Relaxed structures from a DFT study of the reaction Zn(C2H5)2(g) → ZnC2H5* + C2H5* (dissociative adsorption; ZnC2H5 goes to the P atom and C2H5 to the In atom) at two bonded surface atoms (bare In and bare P) on clean InP(111)A-2×2

They can include metastable forms and reference structures, such as a clean host or a free molecule. Learned potentials proposed many of the starting structures, and made any amorphous part.

A slab (H9In45P48), relaxed in r2SCAN+rVV10 with the first 33 atoms held:
102
Lattice="14.4172 0 0 7.2086 12.4857 0 0 0 30" pbc="T T F"
H 7.209 0 6
H 3.604 2.081 6
H 10.813 2.081 6
H 14.417 4.162 6
H 3.604 6.243 6
H 10.813 6.243 6
H 7.209 8.324 6
H 10.813 10.405 6
H 18.022 10.405 6
P 0 0 7.43
P 7.209 0 7.43
P 3.604 2.081 7.43
P 10.813 2.081 7.43
P 7.209 4.162 7.43
P 14.417 4.162 7.43
P 3.604 6.243 7.43
P 10.813 6.243 7.43
P 7.209 8.324 7.43
P 14.417 8.324 7.43
P 10.813 10.405 7.43
P 18.022 10.405 7.43
In 2.403 0 8.28
In 9.611 0 8.28
In 6.007 2.081 8.28
In 13.216 2.081 8.28
In 2.403 4.162 8.28
In 9.611 4.162 8.28
In 6.007 6.243 8.28
In 13.216 6.243 8.28
In 9.611 8.324 8.28
In 16.82 8.324 8.28
In 6.007 10.405 8.28
In 13.216 10.405 8.28
P 2.46 0 10.835
P 9.608 0.002 10.8
P 5.974 2.035 10.835
P 13.186 2.133 10.834
P 9.668 4.162 10.835
P 16.819 4.164 10.798
P 13.183 6.195 10.835
P 5.978 6.296 10.836
P 9.608 8.327 10.799
P 16.875 8.325 10.836
P 20.391 10.358 10.835
P 13.185 10.456 10.835
In 12.034 0.003 11.631
In 1.19 2.062 11.632
In 8.395 2.102 11.632
In 4.827 4.166 11.633
In 8.398 6.225 11.632
In 15.605 6.262 11.632
In 12.034 8.326 11.633
In 8.395 10.426 11.632
In 15.604 10.386 11.633
In 4.805 0 11.815
In 12.014 4.162 11.813
In 19.221 8.325 11.814
P 12.001 0.002 14.187
P 8.414 2.074 14.187
P 15.622 2.093 14.187
P 4.792 4.164 14.188
P 15.622 6.235 14.187
P 8.416 6.254 14.187
P 12 8.325 14.189
P 8.415 10.396 14.186
P 15.622 10.416 14.189
P 4.805 0.001 14.339
P 12.014 4.162 14.337
P 4.806 8.326 14.339
In 14.416 0.001 15.006
In 7.207 4.164 15.007
In 14.415 8.325 15.006
In 7.252 0.004 15.136
In 10.79 2.045 15.135
In 3.581 2.118 15.134
In 14.458 4.163 15.135
In 17.998 6.208 15.133
In 10.79 6.28 15.137
In 7.253 8.325 15.136
In 10.79 10.37 15.135
In 17.998 10.442 15.133
P 14.415 0.002 17.609
P 7.205 4.165 17.608
P 14.414 8.328 17.606
P 7.509 0.005 17.72
P 10.66 1.822 17.717
P 3.449 2.343 17.718
P 14.717 4.163 17.719
P 17.867 5.984 17.718
P 10.662 6.504 17.72
P 7.509 8.326 17.72
P 10.66 10.146 17.719
P 17.868 10.668 17.718
In 2.582 0.001 17.787
In 5.912 1.926 17.786
In 13.123 2.239 17.787
In 9.787 4.164 17.787
In 13.124 6.087 17.788
In 5.912 6.404 17.788
In 17.001 8.326 17.788
In 20.331 10.249 17.786
In 13.124 10.563 17.786

A slab (C4H19In45P48Zn), relaxed in r2SCAN+rVV10 with the first 33 atoms held:
117
Lattice="14.4172 0 0 7.2086 12.4857 0 0 0 30" pbc="T T F"
H 7.209 0 6
H 3.604 2.081 6
H 10.813 2.081 6
H 14.417 4.162 6
H 3.604 6.243 6
H 10.813 6.243 6
H 7.209 8.324 6
H 10.813 10.405 6
H 18.022 10.405 6
P 0 0 7.43
P 7.209 0 7.43
P 3.604 2.081 7.43
P 10.813 2.081 7.43
P 7.209 4.162 7.43
P 14.417 4.162 7.43
P 3.604 6.243 7.43
P 10.813 6.243 7.43
P 7.209 8.324 7.43
P 14.417 8.324 7.43
P 10.813 10.405 7.43
P 18.022 10.405 7.43
In 2.403 0 8.28
In 9.611 0 8.28
In 6.007 2.081 8.28
In 13.216 2.081 8.28
In 2.403 4.162 8.28
In 9.611 4.162 8.28
In 6.007 6.243 8.28
In 13.216 6.243 8.28
In 9.611 8.324 8.28
In 16.82 8.324 8.28
In 6.007 10.405 8.28
In 13.216 10.405 8.28
P 2.459 0.001 10.835
P 9.61 0.001 10.799
P 5.978 2.031 10.835
P 13.186 2.132 10.836
P 9.67 4.162 10.836
P 16.819 4.164 10.798
P 13.185 6.192 10.835
P 5.979 6.292 10.834
P 9.611 8.323 10.798
P 16.878 8.323 10.833
P 5.977 10.355 10.834
P 13.184 10.456 10.833
In 12.036 0.001 11.63
In 1.191 2.064 11.631
In 8.398 2.101 11.633
In 4.826 4.162 11.63
In 8.399 6.224 11.632
In 15.606 6.263 11.631
In 12.036 8.324 11.631
In 8.399 10.423 11.628
In 15.605 10.384 11.626
In 4.804 0.001 11.814
In 12.014 4.162 11.819
In 4.806 8.323 11.812
P 1.21 2.095 14.186
P 8.411 2.071 14.191
P 4.791 4.162 14.184
P 15.623 6.233 14.186
P 8.416 6.257 14.188
P 12.001 8.323 14.186
P 8.416 10.392 14.182
P 15.62 10.412 14.179
P 19.212 12.482 14.186
P 4.803 0.001 14.338
P 12.014 4.163 14.347
P 4.807 8.321 14.336
In 0.006 0.001 14.995
In 7.204 4.168 15.003
In 14.415 8.323 15.005
In 10.79 2.04 15.121
In 3.584 2.12 15.14
In 14.463 4.162 15.14
In 17.998 6.205 15.134
In 10.79 6.283 15.142
In 7.251 8.327 15.139
In 10.79 10.366 15.134
In 17.994 10.436 15.124
In 14.458 12.48 15.131
P 7.194 4.172 17.595
P 14.414 8.323 17.608
P 7.221 12.481 17.585
P 10.693 1.871 17.719
P 3.457 2.342 17.726
P 14.736 4.177 17.722
P 17.866 5.985 17.719
P 10.667 6.524 17.721
P 7.505 8.332 17.726
P 10.661 10.144 17.718
P 17.86 10.662 17.701
P 14.717 12.479 17.712
In 2.59 0 17.792
In 5.921 1.925 17.806
In 13.17 2.234 17.825
In 9.764 4.196 17.83
In 13.124 6.083 17.796
In 5.91 6.41 17.793
In 16.995 8.324 17.789
In 20.328 10.257 17.802
In 13.123 10.557 17.789
H 19.481 12.129 19.734
H 8.058 2.146 19.8
Zn 10.293 1.095 20.313
H 13.276 1.92 20.425
H 9.688 4.111 20.368
C 11.976 0.154 20.656
C 8.696 2.164 20.689
C 13.1 1.083 21.122
C 9.012 3.608 21.082
H 14.064 0.573 21.227
H 8.121 4.243 21.151
H 19.024 11.853 21.402
H 8.116 1.692 21.49
H 9.531 3.664 22.042
H 12.87 1.553 22.081

A slab (C4H19In45P48Zn), relaxed in r2SCAN+rVV10 with the first 33 atoms held:
117
Lattice="14.4172 0 0 7.2086 12.4857 0 0 0 30" pbc="T T F"
H 7.209 0 6
H 3.604 2.081 6
H 10.813 2.081 6
H 14.417 4.162 6
H 3.604 6.243 6
H 10.813 6.243 6
H 7.209 8.324 6
H 10.813 10.405 6
H 18.022 10.405 6
P 0 0 7.43
P 7.209 0 7.43
P 3.604 2.081 7.43
P 10.813 2.081 7.43
P 7.209 4.162 7.43
P 14.417 4.162 7.43
P 3.604 6.243 7.43
P 10.813 6.243 7.43
P 7.209 8.324 7.43
P 14.417 8.324 7.43
P 10.813 10.405 7.43
P 18.022 10.405 7.43
In 2.403 0 8.28
In 9.611 0 8.28
In 6.007 2.081 8.28
In 13.216 2.081 8.28
In 2.403 4.162 8.28
In 9.611 4.162 8.28
In 6.007 6.243 8.28
In 13.216 6.243 8.28
In 9.611 8.324 8.28
In 16.82 8.324 8.28
In 6.007 10.405 8.28
In 13.216 10.405 8.28
P 2.457 0 10.834
P 9.612 -0.001 10.799
P 5.974 2.032 10.832
P 13.189 2.131 10.838
P 9.671 4.161 10.835
P 16.818 4.162 10.799
P 13.186 6.192 10.835
P 5.979 6.293 10.835
P 9.613 8.325 10.798
P 16.878 8.318 10.834
P 20.393 10.355 10.835
P 13.188 10.456 10.834
In 12.037 0.001 11.634
In 1.193 2.063 11.638
In 8.395 2.1 11.623
In 4.825 4.163 11.631
In 8.401 6.224 11.628
In 15.605 6.259 11.637
In 12.038 8.325 11.629
In 8.397 10.423 11.629
In 15.61 10.38 11.626
In 4.802 0 11.811
In 12.016 4.161 11.818
In 4.805 8.323 11.816
P 12.005 0.002 14.192
P 1.22 2.092 14.195
P 8.4 2.067 14.176
P 4.789 4.166 14.186
P 15.617 6.221 14.194
P 8.42 6.256 14.182
P 12.006 8.329 14.185
P 8.413 10.39 14.183
P 15.63 10.406 14.179
P 4.799 -0.001 14.334
P 12.015 4.163 14.345
P 19.22 8.324 14.341
In 0.009 0.001 15.002
In 7.205 4.167 14.993
In 14.42 8.319 15.006
In 10.774 2.047 15.107
In 17.994 6.207 15.137
In 10.796 6.288 15.131
In 7.25 8.321 15.134
In 10.787 10.368 15.134
In 18 10.444 15.139
In 14.454 12.472 15.116
In 3.597 2.12 15.153
In 14.46 4.148 15.155
P 7.199 4.174 17.586
P 14.42 8.318 17.608
P 7.227 12.478 17.594
P 10.653 1.884 17.701
P 3.49 2.339 17.739
P 14.716 4.148 17.741
P 17.863 5.988 17.722
P 10.677 6.538 17.716
P 7.514 8.316 17.719
P 10.663 10.145 17.718
P 17.883 10.668 17.726
P 14.738 12.456 17.685
In 2.601 0.006 17.799
In 5.957 1.908 17.832
In 13.136 2.207 17.85
In 9.766 4.219 17.789
In 13.132 6.077 17.799
In 5.907 6.405 17.791
In 17 8.331 17.797
In 5.931 10.246 17.802
In 13.127 10.551 17.782
H 12.232 0.031 19.788
H 7.851 2.41 19.877
Zn 10.047 1.186 20.26
C 11.895 0.64 20.635
H 12.506 1.56 20.611
H 7.584 0.893 20.715
C 8.229 1.779 20.692
C 19.348 12.382 21.949
C 8.142 2.539 22.02
H 8.757 3.443 22.011
H 18.78 11.449 21.982
H 20.403 12.124 22.097
H 7.12 2.851 22.259
H 11.829 0.488 22.813
H 8.493 1.928 22.856

A slab (C4H19In45P48Zn), relaxed in r2SCAN+rVV10 with the first 33 atoms held:
117
Lattice="14.4172 0 0 7.2086 12.4857 0 0 0 30" pbc="T T F"
H 7.209 0 6
H 3.604 2.081 6
H 10.813 2.081 6
H 14.417 4.162 6
H 3.604 6.243 6
H 10.813 6.243 6
H 7.209 8.324 6
H 10.813 10.405 6
H 18.022 10.405 6
P 0 0 7.43
P 7.209 0 7.43
P 3.604 2.081 7.43
P 10.813 2.081 7.43
P 7.209 4.162 7.43
P 14.417 4.162 7.43
P 3.604 6.243 7.43
P 10.813 6.243 7.43
P 7.209 8.324 7.43
P 14.417 8.324 7.43
P 10.813 10.405 7.43
P 18.022 10.405 7.43
In 2.403 0 8.28
In 9.611 0 8.28
In 6.007 2.081 8.28
In 13.216 2.081 8.28
In 2.403 4.162 8.28
In 9.611 4.162 8.28
In 6.007 6.243 8.28
In 13.216 6.243 8.28
In 9.611 8.324 8.28
In 16.82 8.324 8.28
In 6.007 10.405 8.28
In 13.216 10.405 8.28
P 2.454 0.001 10.831
P 9.611 0.001 10.799
P 5.975 2.033 10.832
P 13.186 2.132 10.836
P 2.404 4.164 10.799
P 9.673 4.165 10.834
P 13.186 6.189 10.838
P 5.979 6.296 10.837
P 9.614 8.323 10.798
P 16.88 8.32 10.834
P 20.394 10.354 10.835
P 13.19 10.453 10.834
In 12.036 0 11.631
In 8.398 2.105 11.62
In 15.607 2.065 11.631
In 4.829 4.165 11.633
In 8.4 6.223 11.632
In 15.607 6.261 11.635
In 12.04 8.322 11.633
In 8.399 10.421 11.626
In 15.613 10.381 11.628
In 4.8 -0.001 11.8
In 12.015 4.159 11.826
In 19.222 8.325 11.82
P 12.006 0 14.189
P 1.21 2.097 14.186
P 8.406 2.072 14.172
P 4.795 4.168 14.191
P 15.621 6.227 14.191
P 8.42 6.255 14.189
P 12.009 8.322 14.189
P 8.417 10.389 14.179
P 15.631 10.412 14.183
P 19.218 8.329 14.347
P 11.996 12.484 14.32
P 12.009 4.152 14.355
In 0.011 0 14.993
In 7.212 4.164 15.005
In 14.425 8.323 15.009
In 10.773 2.03 15.13
In 3.585 2.122 15.133
In 17.996 6.208 15.142
In 10.796 6.281 15.139
In 7.251 8.324 15.132
In 10.79 10.363 15.132
In 18.001 10.453 15.148
In 14.441 12.483 15.093
In 14.458 4.157 15.152
P 0.027 -0.001 17.579
P 7.214 4.166 17.61
P 14.431 8.332 17.612
P 7.528 0.001 17.656
P 10.677 1.846 17.722
P 3.474 2.342 17.718
P 14.741 4.171 17.728
P 17.877 5.997 17.728
P 10.681 6.513 17.725
P 7.527 8.322 17.716
P 10.68 10.147 17.718
P 17.899 10.68 17.744
In 2.604 0.002 17.787
In 5.936 1.917 17.78
In 9.791 4.183 17.804
In 13.145 6.088 17.802
In 5.924 6.407 17.794
In 17.011 8.34 17.811
In 5.947 10.253 17.796
In 13.142 10.57 17.78
In 13.16 2.235 17.871
H 13.058 0.927 20.022
Zn 10.554 0.881 20.378
H 12.433 2.56 20.372
H 15.815 11.779 20.357
H 8.033 0.924 20.58
C 12.397 1.504 20.688
C 8.804 0.218 20.909
C 12.92 1.388 22.123
H 13.944 1.761 22.23
C 15.907 12.464 22.42
H 12.917 0.348 22.458
H 14.926 12.074 22.71
H 12.295 1.95 22.818
H 16.652 11.744 22.769
H 8.857 0.897 22.99
